Relaxed point defects in CaAl2Sb2O7 (R-3c)

Each is one defect in a periodic cell, named by the atoms that it adds and removes. Nearby atoms may have rearranged, and its site needn't be the most stable one. Unless it was free, the lattice is the bulk crystal's, which may come from another functional.

Ca in place of one O atom (Al16Ca9O55Sb16, charge +1, atomic moments summing to 0.5 μB), loosely relaxed in r2SCAN:
96
Lattice="-10.6065 0 0 -5.3033 -9.1855 0 -5.3033 -3.0618 14.7774" pbc="T T T"
Ca -2.698 -4.603 0.015
O -6.015 -4.489 1.219
O -3.664 -2.755 1.251
O -6.316 -1.65 1.282
O -14.105 -9.149 1.403
O -8.645 -9.035 1.389
O -14.272 -6.146 1.436
O -9.004 -2.818 1.407
O -11.715 -7.455 1.507
O -11.383 -4.483 1.533
O -11.582 -1.508 1.474
O -9.079 -6.22 1.581
Al -5.313 -3.027 1.838
Al -13.419 -7.564 1.99
Al -7.966 -7.505 2.025
Al -10.656 -2.962 2.031
Sb -5.62 -6.1 2.386
Sb -7.9 -1.512 2.397
Sb -2.801 -1.452 2.412
Sb -10.779 -6.069 2.537
Ca -15.944 -9.033 2.804
O -5.297 -2.903 3.573
O -7.529 -8.044 3.673
O -13.576 -7.915 3.723
O -10.658 -2.691 3.756
Sb -7.906 -4.54 4.772
Sb -10.581 -9.169 4.891
Sb -13.281 -4.615 4.872
Al -5.286 -3.025 5.304
Al -13.286 -7.675 5.443
Al -7.858 -7.711 5.388
Al -10.593 -3.068 5.474
Sb -15.857 -9.245 5.56
O -8.614 -6.154 5.674
O -8.929 -9 5.948
O -11.574 -7.773 5.855
O -13.962 -6.121 5.937
O -11.576 -4.475 5.864
O -6.276 -4.377 5.865
O -3.629 -3.23 5.899
O -5.952 -1.504 5.935
O -8.912 -3.275 5.954
O -6.347 -7.828 6.317
O -14.122 -8.959 6.364
O -11.239 -1.668 6.384
Ca -10.539 -6.135 7.31
Ca -5.299 -6.008 7.419
Ca -7.842 -1.642 7.467
Ca -2.752 -1.568 7.462
O -7.3 -6.164 8.742
O -12.556 -6.141 8.682
O -12.218 -3.23 8.74
O -9.957 -10.736 8.849
O -12.277 -9.018 8.779
O -9.613 -7.872 8.778
O -14.871 -4.382 8.777
O -9.594 -4.412 8.764
O -6.905 -3.312 8.829
O -15.12 -10.692 8.884
O -17.571 -9.098 8.856
O -14.979 -7.775 8.866
Al -13.189 -4.6 9.274
Al -15.891 -9.19 9.425
Al -10.629 -9.19 9.382
Al -7.945 -4.639 9.356
Sb -7.948 -7.688 9.818
Sb -13.243 -7.626 9.788
Sb -10.577 -3.066 9.821
Sb -5.262 -3.103 9.887
O -13.145 -4.614 10.994
O -15.926 -9.193 11.149
O -10.668 -9.183 11.105
O -7.925 -4.672 11.076
Sb -18.556 -10.723 12.317
Sb -13.265 -10.676 12.343
Sb -15.966 -6.223 12.279
Sb -10.581 -6.141 12.28
Al -13.212 -4.646 12.705
Al -10.611 -9.174 12.83
Al -7.97 -4.598 12.796
Al -15.928 -9.21 12.866
O -14.891 -4.854 13.207
O -9.633 -10.562 13.338
O -9.875 -7.651 13.329
O -12.262 -6.001 13.304
O -9.65 -4.738 13.32
O -7.271 -3.059 13.323
O -14.904 -10.53 13.429
O -17.588 -9.419 13.425
O -12.264 -9.382 13.441
O -15.281 -7.667 13.423
O -6.939 -5.902 13.414
O -12.632 -3.099 13.351
Ca -15.835 -3.219 14.404
Ca -15.938 -12.195 14.737
Ca -13.301 -7.612 14.771

Ca in place of one O atom (Al16Ca9O55Sb16, charge -1, atomic moments summing to 0.5 μB), loosely relaxed in r2SCAN:
96
Lattice="-10.6065 0 0 -5.3033 -9.1855 0 -5.3033 -3.0618 14.7774" pbc="T T T"
Ca -7.94 -4.662 0.004
Ca -5.338 -0.039 0.116
Ca -2.805 -4.587 0.183
O -11.259 -1.706 0.931
O -6.005 -4.694 1.214
O -6.381 -1.764 1.352
O -8.743 -9.115 1.54
O -11.761 -7.539 1.502
O -14.33 -6.317 1.458
O -9.123 -6.288 1.518
O -11.409 -4.599 1.482
O -8.853 -3.059 1.45
O -14.171 -9.245 1.638
O -3.782 -2.925 1.617
Al -10.616 -3.05 1.779
Al -5.477 -3.201 1.935
Al -13.444 -7.671 2.133
Al -8.07 -7.568 2.068
Sb -5.618 -6.33 2.444
Sb -10.809 -6.153 2.531
Sb -7.962 -1.655 2.527
Ca -16.528 -9.556 2.585
Sb -3.316 -1.45 2.935
O -10.572 -2.578 3.51
O -5.845 -3.221 3.65
O -7.726 -7.989 3.756
O -13.24 -7.669 3.867
Sb -7.882 -4.569 4.799
Sb -13.337 -4.55 4.792
Sb -10.564 -9.021 4.891
Al -10.583 -2.908 5.238
Sb -15.737 -9.009 5.296
Al -5.41 -2.963 5.315
Al -7.889 -7.666 5.478
Al -13.145 -7.526 5.594
O -11.605 -4.276 5.711
O -8.939 -3.184 5.828
O -3.707 -3.139 5.79
O -8.604 -6.113 5.865
O -6.018 -1.399 5.868
O -8.916 -8.987 6.027
O -13.908 -5.98 6.024
O -6.355 -4.294 6.038
O -11.499 -7.682 6.138
O -11.195 -1.462 6.092
O -6.275 -7.735 6.222
O -14.119 -8.828 6.334
Ca -7.941 -10.698 7.322
Ca -10.505 -5.958 7.29
Ca -5.293 -5.946 7.412
Ca -7.884 -1.591 7.368
O -9.89 -10.653 8.743
O -12.527 -6.093 8.692
O -12.168 -3.2 8.673
O -15.146 -10.627 8.809
O -17.555 -9.001 8.834
O -12.277 -9 8.777
O -9.601 -7.744 8.773
O -7.24 -6.072 8.821
O -14.833 -4.318 8.782
O -9.523 -4.31 8.777
O -14.948 -7.709 8.901
O -6.879 -3.196 8.877
Al -10.591 -9.118 9.289
Al -13.149 -4.546 9.259
Al -15.877 -9.128 9.405
Al -7.892 -4.543 9.417
Sb -13.196 -7.587 9.793
Sb -7.945 -7.62 9.829
Sb -10.558 -2.984 9.803
Sb -5.19 -2.972 9.854
O -10.593 -9.163 11.019
O -13.018 -4.534 10.975
O -15.892 -9.233 11.136
O -7.941 -4.572 11.137
Sb -15.964 -6.326 12.241
Sb -18.5 -10.757 12.325
Sb -13.235 -10.79 12.346
Sb -10.514 -6.129 12.305
Al -10.59 -9.184 12.747
Al -13.19 -4.686 12.677
Al -15.886 -9.277 12.869
Al -7.904 -4.637 12.876
O -14.88 -4.919 13.082
O -9.603 -10.547 13.263
O -12.242 -9.414 13.344
O -9.874 -7.68 13.315
O -6.984 -6.079 13.302
O -12.23 -6.03 13.269
O -14.889 -10.629 13.415
O -17.547 -9.457 13.432
O -15.217 -7.734 13.395
O -9.582 -4.796 13.43
O -12.707 -3.147 13.425
O -7.182 -3.101 13.38
Ca -15.621 -3.252 14.417

Ca in place of one Al atom (Al15Ca9O56Sb16, charge -1), loosely relaxed in r2SCAN:
96
Lattice="-10.6065 0 0 -5.3033 -9.1855 0 -5.3033 -3.0618 14.7774" pbc="T T T"
O -11.289 -4.628 1.249
O -13.911 -9.187 1.34
O -11.551 -7.461 1.262
O -6.293 -7.451 1.345
O -8.966 -6.27 1.258
O -11.603 -1.72 1.339
O -8.636 -9.196 1.396
O -14.249 -6.284 1.406
O -8.922 -2.882 1.4
O -5.934 -4.583 1.605
O -3.66 -2.843 1.61
O -6.303 -1.742 1.612
Al -10.616 -3.096 1.848
Al -13.216 -7.644 1.856
Al -7.978 -7.622 1.853
Al -5.3 -3.057 2.221
Sb -10.602 -6.115 2.356
Sb -5.278 -6.21 2.484
Sb -8.044 -1.501 2.481
Sb -2.577 -1.457 2.481
O -13.176 -7.675 3.599
O -7.981 -7.576 3.595
O -10.665 -3.124 3.591
O -5.303 -3.062 3.932
Sb -15.912 -9.187 4.896
Sb -10.647 -9.255 4.954
Sb -7.883 -4.593 4.953
Sb -13.303 -4.531 4.954
Al -7.984 -7.65 5.325
Al -13.239 -7.635 5.328
Al -10.599 -3.091 5.321
Al -5.305 -3.063 5.657
O -14.247 -8.973 5.921
O -8.932 -9.03 5.899
O -6.323 -7.852 5.92
O -11.583 -7.819 5.929
O -13.962 -6.126 5.904
O -8.655 -6.125 5.924
O -11.586 -4.433 5.92
O -8.932 -3.222 5.9
O -11.257 -1.552 5.918
O -6.302 -4.445 6.128
O -3.61 -3.236 6.13
O -6.004 -1.511 6.131
Ca -18.482 -10.651 7.433
Ca -13.356 -10.684 7.437
Ca -15.889 -6.228 7.437
Ca -10.605 -6.122 7.354
O -12.276 -9.008 8.745
O -9.593 -7.842 8.715
O -12.598 -6.138 8.715
O -7.266 -6.127 8.746
O -9.616 -4.386 8.713
O -9.895 -10.721 8.798
O -14.938 -4.436 8.799
O -12.264 -3.233 8.754
O -6.973 -3.21 8.803
O -15.256 -10.696 8.889
O -17.541 -8.986 8.868
O -14.922 -7.869 8.896
Al -10.602 -9.176 9.3
Al -13.248 -4.598 9.305
Al -7.957 -4.596 9.303
Al -15.914 -9.187 9.597
Sb -13.213 -7.653 9.844
Sb -7.968 -7.622 9.838
Sb -10.617 -3.096 9.845
Sb -5.297 -3.061 9.841
O -10.649 -9.056 11.019
O -8.043 -4.697 11.021
O -13.128 -4.626 11.024
O -15.951 -9.198 11.309
Sb -13.388 -10.895 12.286
Sb -18.643 -10.519 12.279
Sb -15.698 -6.149 12.277
Sb -10.609 -6.128 12.343
Al -10.79 -9.246 12.732
Al -7.812 -4.731 12.735
Al -13.213 -4.404 12.738
O -9.81 -10.621 13.196
O -14.894 -4.571 13.204
O -7.117 -3.193 13.206
O -12.449 -9.453 13.283
O -6.804 -6.064 13.288
O -12.558 -2.864 13.283
O -14.845 -11.101 13.492
O -18.114 -9.148 13.488
O -10.28 -7.708 13.459
O -14.771 -7.309 13.472
O -12.139 -5.619 13.463
O -9.402 -5.053 13.457
Ca -15.918 -9.183 13.635
Ca -5.3 -3.059 14.647
Ca -12.962 -7.519 14.737
Ca -8.227 -7.47 14.739
Ca -10.632 -3.386 14.737

Ca in place of one Sb atom (Al16Ca9O56Sb15, charge -1), loosely relaxed in r2SCAN:
96
Lattice="-10.6065 0 0 -5.3033 -9.1855 0 -5.3033 -3.0618 14.7774" pbc="T T T"
Ca -15.914 -9.186 0.041
Ca -10.623 -9.175 0.066
Ca -13.246 -4.584 0.066
Ca -7.96 -4.611 0.067
O -8.6 -9.143 1.386
O -11.592 -7.725 1.427
O -14.226 -6.344 1.388
O -8.726 -6.171 1.437
O -5.911 -4.608 1.404
O -11.502 -4.47 1.421
O -8.992 -2.873 1.389
O -3.657 -2.809 1.407
O -6.341 -1.756 1.406
O -14.04 -9.206 1.498
O -6.217 -7.547 1.499
O -11.563 -1.608 1.503
Al -13.213 -7.696 1.957
Al -7.937 -7.59 1.961
Al -10.67 -3.081 1.957
Al -5.303 -3.058 1.985
Sb -7.999 -1.565 2.45
Ca -10.612 -6.12 2.524
Sb -5.247 -6.137 2.45
Sb -2.663 -1.469 2.453
O -8.063 -7.682 3.707
O -13.219 -7.541 3.704
O -10.532 -3.163 3.704
O -5.302 -3.06 3.72
Sb -15.91 -9.185 4.922
Sb -10.605 -9.202 4.95
Sb -13.275 -4.588 4.95
Sb -7.943 -4.583 4.945
Al -7.976 -7.662 5.421
Al -13.252 -7.631 5.419
Al -10.589 -3.08 5.418
Al -5.303 -3.062 5.443
O -14.24 -8.999 5.963
O -8.953 -9.016 6.019
O -11.576 -7.815 5.977
O -6.298 -7.836 5.968
O -13.939 -6.111 6.02
O -8.658 -6.118 5.973
O -11.588 -4.438 5.977
O -6.284 -4.425 6.006
O -8.927 -3.245 6.017
O -3.633 -3.23 6.01
O -11.278 -1.54 5.961
O -5.993 -1.533 6.01
Ca -18.546 -10.711 7.391
Ca -13.266 -10.708 7.391
Ca -15.908 -6.135 7.392
Ca -10.604 -6.123 7.404
O -15.232 -10.716 8.799
O -9.91 -10.719 8.792
O -17.57 -8.999 8.799
O -12.265 -9.004 8.786
O -14.914 -7.833 8.804
O -9.613 -7.823 8.804
O -12.569 -6.127 8.8
O -7.273 -6.121 8.788
O -14.928 -4.42 8.791
O -9.62 -4.412 8.796
O -12.266 -3.239 8.792
O -6.963 -3.225 8.795
Al -15.906 -9.184 9.376
Al -10.597 -9.188 9.355
Al -13.259 -4.594 9.356
Al -7.949 -4.585 9.354
Sb -13.245 -7.657 9.845
Sb -7.947 -7.644 9.845
Sb -10.606 -3.063 9.845
Sb -5.296 -3.06 9.839
O -15.91 -9.187 11.096
O -10.608 -9.197 11.076
O -13.265 -4.589 11.077
O -7.949 -4.589 11.075
Sb -18.566 -10.722 12.347
Sb -13.268 -10.718 12.345
Sb -15.918 -6.132 12.345
Sb -10.615 -6.129 12.324
Al -15.916 -9.188 12.833
Al -10.608 -9.189 12.808
Al -13.267 -4.599 12.81
Al -7.963 -4.592 12.807
O -9.633 -4.769 13.345
O -14.933 -10.553 13.369
O -9.634 -10.554 13.363
O -17.591 -9.356 13.364
O -12.272 -9.367 13.365
O -15.226 -7.654 13.369
O -9.928 -7.655 13.351
O -12.28 -5.957 13.35
O -6.978 -5.943 13.367
O -14.939 -4.761 13.358
O -12.591 -3.07 13.373
O -7.269 -3.064 13.363

Al in place of one O atom (Al17Ca8O55Sb16, charge +1), loosely relaxed in r2SCAN:
96
Lattice="-10.6065 0 0 -5.3033 -9.1855 0 -5.3033 -3.0618 14.7774" pbc="T T T"
Ca -10.595 -9.091 0.002
Ca -5.327 -9.117 0.034
O -6 -4.591 1.296
O -3.63 -2.85 1.266
O -11.602 -1.677 1.403
O -6.276 -1.644 1.353
O -13.972 -9.178 1.479
O -6.277 -7.468 1.503
O -14.228 -6.259 1.526
O -11.256 -4.561 1.508
O -8.918 -2.887 1.453
O -8.677 -9.166 1.569
O -11.636 -7.467 1.606
O -8.919 -6.332 1.635
Al -5.303 -3.047 1.791
Al -10.588 -2.995 2.008
Al -13.325 -7.66 2.115
Al -7.905 -7.692 2.154
Sb -2.675 -1.598 2.437
Sb -7.903 -1.527 2.447
Sb -5.336 -6.023 2.464
Sb -10.627 -6.088 2.57
O -5.249 -3.138 3.52
O -10.602 -2.808 3.742
O -13.505 -7.804 3.859
O -7.654 -7.817 3.898
Sb -15.932 -9.149 4.732
Sb -10.558 -9.128 4.936
Sb -7.969 -4.7 4.925
Sb -13.211 -4.705 4.964
Al -5.256 -3.116 5.227
Al -10.551 -3.022 5.459
Al -7.877 -7.757 5.632
Al -13.335 -7.715 5.589
O -5.894 -1.576 5.803
O -6.264 -4.423 5.877
O -8.879 -3.299 5.949
O -3.626 -3.304 5.882
O -11.536 -4.403 5.959
O -11.17 -1.423 6.043
O -8.954 -9.07 6.075
O -11.646 -7.917 6.054
O -8.541 -6.192 6.089
O -13.932 -6.142 6.12
O -14.432 -9.028 6.18
O -6.2 -8.065 6.236
Ca -7.597 -1.743 7.335
Al -15.806 -9.458 7.527
Ca -10.631 -6.107 7.522
Ca -5.412 -5.918 7.526
Ca -2.87 -1.726 7.464
O -14.935 -10.866 8.264
O -17.216 -9.709 8.624
O -12.241 -3.416 8.668
O -10.041 -10.717 8.827
O -12.354 -9.076 8.8
O -15.266 -8.054 8.784
O -9.663 -7.816 8.824
O -6.87 -3.348 8.767
O -12.748 -6.275 8.893
O -14.892 -4.386 8.883
O -9.637 -4.428 8.919
O -7.277 -6.088 8.986
Al -10.657 -9.152 9.384
Al -13.232 -4.659 9.454
Al -7.969 -4.542 9.478
Sb -10.592 -2.812 9.573
Sb -13.472 -7.849 9.833
Sb -5.313 -3.069 9.939
Al -16.615 -8.763 9.992
Sb -8.325 -7.3 10.26
O -10.648 -9.092 11.11
O -13.241 -4.503 11.167
O -7.801 -4.23 11.168
Sb -10.688 -6.096 12.318
Sb -15.937 -6.035 12.342
Sb -18.582 -10.708 12.357
Sb -13.251 -10.701 12.364
Al -15.96 -9.112 12.662
Al -10.63 -9.119 12.846
Al -13.271 -4.557 12.903
Al -7.996 -4.514 12.865
O -14.984 -10.458 13.284
O -15.269 -7.612 13.324
O -9.693 -4.694 13.307
O -9.64 -10.485 13.389
O -17.588 -9.319 13.351
O -12.293 -9.329 13.413
O -9.942 -7.592 13.396
O -7.013 -5.909 13.352
O -14.968 -4.706 13.417
O -12.331 -5.933 13.471
O -12.612 -3.007 13.46
O -7.382 -2.988 13.549
Ca -18.553 -7.658 14.755
Ca -13.321 -7.668 14.776

Al in place of one O atom (Al17Ca8O55Sb16, charge +3), loosely relaxed in r2SCAN:
96
Lattice="-10.6065 0 0 -5.3033 -9.1855 0 -5.3033 -3.0618 14.7774" pbc="T T T"
Ca -2.814 -4.553 0.103
O -9.291 -6.402 1.284
O -13.948 -9.215 1.449
O -8.67 -9.225 1.394
O -6.394 -7.433 1.371
O -5.905 -4.58 1.429
O -6.319 -1.813 1.35
O -11.562 -1.706 1.365
O -11.256 -4.675 1.463
O -8.915 -2.949 1.456
O -3.597 -2.864 1.504
O -14.312 -6.314 1.603
Al -8.079 -7.644 1.862
Al -10.601 -3.066 1.958
Al -5.261 -3.055 2.023
O -11.694 -7.498 2.063
Al -13.425 -7.703 2.193
Sb -7.933 -1.578 2.445
Sb -5.439 -6.136 2.506
Sb -2.574 -1.486 2.459
Sb -10.626 -6.041 2.767
O -8.045 -7.524 3.608
O -5.356 -3 3.726
O -10.678 -2.929 3.71
O -13.918 -7.927 3.911
Sb -15.776 -9.173 4.534
Sb -10.622 -9.204 4.884
Sb -7.996 -4.576 4.94
Sb -13.27 -4.652 4.984
Al -7.921 -7.672 5.343
Al -5.322 -3.047 5.428
Al -10.639 -2.991 5.453
Al -13.393 -7.706 5.591
O -11.666 -7.813 5.846
O -8.934 -9.009 5.887
O -6.189 -7.99 5.895
O -8.564 -6.149 5.981
O -11.598 -4.386 5.971
O -6.357 -4.343 6.013
O -3.666 -3.3 5.985
O -8.972 -3.223 5.991
O -5.916 -1.5 6.042
O -11.202 -1.376 6.043
O -14.452 -9.075 6.135
O -13.978 -6.13 6.087
Al -15.946 -9.241 7.298
Ca -10.572 -6.121 7.371
Ca -5.35 -5.885 7.428
Ca -7.783 -1.728 7.447
Ca -2.91 -1.589 7.371
O -17.407 -9.081 8.504
O -15.111 -7.948 8.533
O -15.277 -10.515 8.577
O -12.256 -3.222 8.597
O -12.304 -8.994 8.66
O -9.587 -7.917 8.691
O -7.317 -6.154 8.697
O -12.635 -6.139 8.739
O -9.605 -4.348 8.793
O -9.972 -10.743 8.901
O -14.933 -4.396 8.878
O -6.945 -3.28 8.946
Al -10.662 -9.174 9.344
Al -13.223 -4.554 9.293
Al -7.963 -4.649 9.409
Sb -13.373 -7.708 9.683
Sb -7.886 -7.739 9.689
Sb -10.665 -2.946 9.703
Al -15.92 -9.159 9.801
Sb -5.283 -3.08 10.005
O -13.049 -4.301 10.983
O -10.812 -9.09 11.052
O -7.856 -4.885 11.102
Sb -10.474 -6.101 12.185
Sb -13.392 -10.654 12.479
Sb -15.78 -6.365 12.508
Sb -18.226 -10.46 12.64
Al -13.188 -4.469 12.693
Al -10.603 -9.184 12.766
Al -7.81 -4.664 12.816
O -12.163 -5.834 13.175
O -9.486 -10.438 13.348
O -9.938 -7.63 13.317
O -14.832 -4.79 13.279
O -9.498 -4.832 13.339
O -7.217 -3.065 13.292
O -12.249 -9.367 13.435
O -12.51 -3.008 13.444
O -6.851 -6.021 13.472
O -14.923 -10.598 13.707
O -15.017 -7.677 13.771
O -17.385 -9.381 14.081
Al -15.657 -9.154 14.468
Ca -21.152 -12.223 14.677
Ca -12.908 -7.372 14.683
Ca -10.558 -3.33 14.743

Al in place of one O atom (Al17Ca8O55Sb16, charge -1), loosely relaxed in r2SCAN:
96
Lattice="-10.6065 0 0 -5.3033 -9.1855 0 -5.3033 -3.0618 14.7774" pbc="T T T"
Ca -13.286 -4.697 0.028
Ca -10.646 -9.18 0.056
O -6.017 -4.624 1.113
O -14.382 -6.45 1.198
O -8.577 -9.155 1.291
O -11.681 -7.482 1.433
O -8.985 -6.321 1.376
O -11.325 -4.616 1.448
O -8.99 -2.9 1.433
O -3.675 -2.926 1.421
O -11.634 -1.723 1.387
O -13.98 -9.248 1.451
Al -5.514 -6.274 1.511
O -6.283 -1.743 1.526
Al -7.829 -7.598 1.882
Al -5.355 -3.213 1.892
Al -13.382 -7.655 1.99
Al -10.663 -3.073 2.01
Sb -2.705 -1.494 2.403
Sb -10.626 -6.167 2.46
Sb -7.995 -1.574 2.514
O -7.979 -7.816 3.612
O -13.296 -7.659 3.728
O -5.461 -3.457 3.666
O -10.7 -2.949 3.724
Sb -5.481 -5.672 4.084
Sb -10.447 -9.064 4.805
Sb -15.822 -9.258 4.91
Sb -13.324 -4.728 4.949
Sb -8.01 -4.501 4.98
Al -7.866 -7.613 5.332
Al -5.342 -3.022 5.415
Al -13.179 -7.72 5.466
Al -10.72 -3.051 5.456
O -5.913 -1.404 5.743
O -8.843 -8.972 5.945
O -11.468 -7.807 5.901
O -6.169 -7.79 5.855
O -8.632 -6.134 5.934
O -3.668 -3.234 5.908
O -14.17 -9.1 5.981
O -11.663 -4.401 6.043
O -11.354 -1.48 5.991
O -9.11 -3.212 6.096
O -13.724 -6.22 6.211
O -6.567 -3.941 6.286
Ca -10.602 -6.075 7.325
Ca -5.265 -6.036 7.344
Ca -7.845 -1.705 7.299
Ca -2.668 -1.542 7.318
O -9.945 -10.726 8.709
O -17.552 -9.01 8.704
O -12.271 -8.99 8.676
O -15.166 -10.708 8.756
O -14.929 -7.782 8.769
O -9.602 -7.822 8.751
O -7.231 -6.119 8.785
O -14.889 -4.399 8.788
O -9.586 -4.427 8.829
O -12.245 -3.212 8.803
O -12.502 -6.116 8.86
O -6.966 -3.205 9.001
Al -15.885 -9.182 9.28
Al -10.613 -9.18 9.253
Al -13.217 -4.584 9.354
Al -7.93 -4.62 9.419
Sb -13.239 -7.684 9.782
Sb -7.926 -7.679 9.773
Sb -10.56 -3.029 9.811
Sb -5.22 -3.031 9.866
O -15.936 -9.214 11.017
O -10.66 -9.242 10.981
O -7.98 -4.747 11.142
O -13.264 -4.556 11.081
Sb -18.576 -10.788 12.304
Sb -13.266 -10.777 12.311
Sb -15.972 -6.18 12.313
Sb -10.607 -6.138 12.31
Al -15.934 -9.246 12.742
Al -10.626 -9.226 12.703
Al -13.27 -4.64 12.797
Al -7.978 -4.654 12.864
O -14.95 -10.599 13.325
O -9.682 -10.617 13.266
O -17.596 -9.417 13.326
O -12.285 -9.388 13.314
O -15.268 -7.714 13.32
O -9.893 -7.714 13.259
O -12.286 -5.995 13.344
O -14.938 -4.853 13.348
O -7.253 -3.114 13.348
O -6.977 -6.002 13.428
O -9.652 -4.807 13.414
O -12.628 -3.106 13.408
Ca -15.868 -3.196 14.728
Ca -13.353 -7.656 14.751

Al in place of one O atom (Al17Ca8O55Sb16, charge -3), loosely relaxed in r2SCAN:
96
Lattice="-10.6065 0 0 -5.3033 -9.1855 0 -5.3033 -3.0618 14.7774" pbc="T T T"
Ca -2.724 -4.561 0.138
Ca -5.446 -0.084 0.116
Ca -7.836 -4.638 0.212
O -11.566 -1.833 1.201
O -9.087 -6.383 1.337
O -11.296 -4.645 1.294
O -8.859 -9.23 1.42
O -11.821 -7.566 1.401
O -8.907 -2.966 1.395
O -3.578 -2.789 1.355
O -6.341 -1.704 1.442
O -14.791 -8.599 1.485
O -5.917 -4.461 1.605
O -14.081 -5.943 1.784
Al -10.584 -3.132 1.879
Al -8.113 -7.715 2.017
Al -5.204 -2.903 2.04
Al -13.479 -7.587 2.106
Al -5.673 -8.217 2.418
Sb -10.761 -6.19 2.399
Sb -2.513 -1.435 2.417
Sb -7.887 -1.874 2.81
Sb -5.124 -5.744 3.013
O -10.582 -3.165 3.608
O -8.441 -7.658 3.734
O -4.943 -2.545 3.732
O -13.284 -7.659 3.832
Sb -7.871 -4.529 4.756
Sb -15.637 -9.35 4.877
Sb -10.565 -9.086 4.911
Sb -13.286 -4.524 4.932
Al -10.599 -3.09 5.345
Al -7.912 -7.647 5.391
Al -5.241 -2.895 5.405
Al -13.201 -7.564 5.554
O -6.207 -7.908 5.8
O -6.249 -4.255 5.887
O -8.941 -3.269 5.937
O -11.39 -1.603 5.907
O -8.92 -8.984 6.027
O -11.5 -7.709 6.013
O -11.558 -4.443 5.963
O -5.966 -1.408 6.032
O -8.428 -6.092 6.067
O -13.898 -6.025 6.07
O -3.626 -3.207 6.072
O -14.185 -8.837 6.254
Ca -5.362 -6.142 7.194
Ca -7.912 -10.676 7.299
Ca -10.45 -6.062 7.261
Ca -7.943 -1.546 7.285
O -12.503 -6.141 8.739
O -15.193 -10.699 8.806
O -9.871 -10.722 8.83
O -17.542 -8.995 8.788
O -12.262 -9.039 8.79
O -9.606 -7.825 8.834
O -7.234 -6.126 8.802
O -14.902 -4.453 8.78
O -9.591 -4.39 8.781
O -12.244 -3.219 8.765
O -6.931 -3.231 8.794
O -14.937 -7.77 8.88
Al -13.209 -4.612 9.263
Al -7.926 -4.589 9.323
Al -15.881 -9.174 9.373
Al -10.595 -9.197 9.351
Sb -7.922 -7.653 9.826
Sb -13.204 -7.637 9.798
Sb -10.591 -3.052 9.817
Sb -5.256 -3.092 9.813
O -13.144 -4.631 11
O -7.959 -4.618 11.047
O -15.95 -9.246 11.106
O -10.659 -9.2 11.085
Sb -15.955 -6.312 12.235
Sb -18.578 -10.801 12.331
Sb -10.609 -6.233 12.304
Sb -13.302 -10.772 12.36
Al -13.251 -4.711 12.717
Al -15.946 -9.277 12.844
Al -10.641 -9.26 12.812
Al -7.99 -4.671 12.77
O -14.939 -4.912 13.168
O -9.67 -10.643 13.298
O -12.289 -6.062 13.308
O -6.993 -6.037 13.276
O -9.661 -4.841 13.31
O -7.305 -3.145 13.334
O -14.986 -10.663 13.361
O -12.287 -9.465 13.43
O -17.622 -9.447 13.378
O -15.231 -7.747 13.352
O -9.955 -7.74 13.388
O -12.695 -3.172 13.391
Ca -15.892 -3.342 14.536

Al in place of one O atom (Al17Ca8O55Sb16, charge +2, atomic moments summing to 0.6 μB), loosely relaxed in r2SCAN:
96
Lattice="-10.6065 0 0 -5.3033 -9.1855 0 -5.3033 -3.0618 14.7774" pbc="T T T"
Ca -5.26 -0.228 0.018
Ca -2.861 -4.563 0.081
O -9.189 -6.368 1.339
O -11.181 -4.768 1.346
O -6.314 -1.87 1.295
O -6.347 -7.464 1.417
O -5.847 -4.624 1.439
O -11.54 -1.735 1.383
O -13.916 -9.249 1.45
O -8.64 -9.224 1.45
O -8.91 -2.98 1.51
O -3.564 -2.874 1.514
O -14.257 -6.35 1.617
Al -8.031 -7.646 1.928
O -11.603 -7.53 1.903
Al -10.61 -3.136 1.933
Al -5.239 -3.075 2.009
Al -13.33 -7.736 2.147
Sb -7.893 -1.608 2.472
Sb -2.549 -1.507 2.497
Sb -5.378 -6.17 2.552
Sb -10.587 -6.092 2.755
O -8.057 -7.477 3.666
O -10.834 -3.179 3.67
O -5.346 -2.967 3.707
O -13.71 -7.983 3.883
Sb -15.51 -9.297 4.36
Sb -10.609 -9.161 4.916
Sb -8.017 -4.593 4.92
Sb -13.268 -4.637 4.975
Al -7.862 -7.665 5.411
Al -10.68 -2.989 5.411
Al -5.338 -3.026 5.41
Al -13.366 -7.692 5.606
O -8.928 -8.999 5.914
O -11.641 -7.781 5.908
O -9 -3.207 5.92
O -8.598 -6.131 5.994
O -11.63 -4.368 6.018
O -6.379 -4.321 5.982
O -3.68 -3.282 5.961
O -5.936 -1.479 6.025
O -11.227 -1.373 5.981
O -14.424 -9.043 6.135
O -6.241 -7.885 6.119
O -13.988 -6.121 6.057
Al -16.021 -9.168 7.17
Ca -2.892 -1.596 7.346
Ca -10.575 -6.1 7.384
Ca -5.409 -5.929 7.369
Ca -7.832 -1.71 7.406
O -15.316 -10.521 8.517
O -17.434 -9.096 8.532
O -15.109 -7.944 8.53
O -12.286 -3.225 8.61
O -12.323 -9.008 8.667
O -9.606 -7.907 8.708
O -12.644 -6.142 8.747
O -7.337 -6.143 8.735
O -14.958 -4.405 8.841
O -9.612 -4.332 8.787
O -9.97 -10.74 8.884
O -6.968 -3.263 8.922
Al -10.676 -9.18 9.338
Al -13.254 -4.562 9.29
Al -7.976 -4.629 9.421
Al -15.929 -9.173 9.724
Sb -13.396 -7.716 9.684
Sb -7.899 -7.746 9.7
Sb -10.676 -2.92 9.68
Sb -5.296 -3.084 9.97
O -10.826 -9.106 11.049
O -13.124 -4.312 10.986
O -7.873 -4.817 11.121
Sb -10.491 -6.079 12.191
Sb -13.45 -10.623 12.533
Sb -15.787 -6.35 12.515
Sb -18.231 -10.453 12.612
Al -13.205 -4.458 12.699
Al -10.62 -9.187 12.76
Al -7.828 -4.636 12.837
O -12.189 -5.838 13.165
O -9.49 -10.429 13.346
O -9.957 -7.625 13.302
O -14.845 -4.776 13.308
O -7.256 -3.037 13.348
O -9.519 -4.817 13.362
O -12.5 -2.997 13.432
O -12.254 -9.356 13.461
O -6.868 -6.003 13.478
O -14.954 -10.531 13.8
O -15.012 -7.654 13.778
O -17.414 -9.333 14.025
Al -15.714 -9.073 14.568
Ca -21.153 -12.218 14.702
Ca -12.889 -7.372 14.723
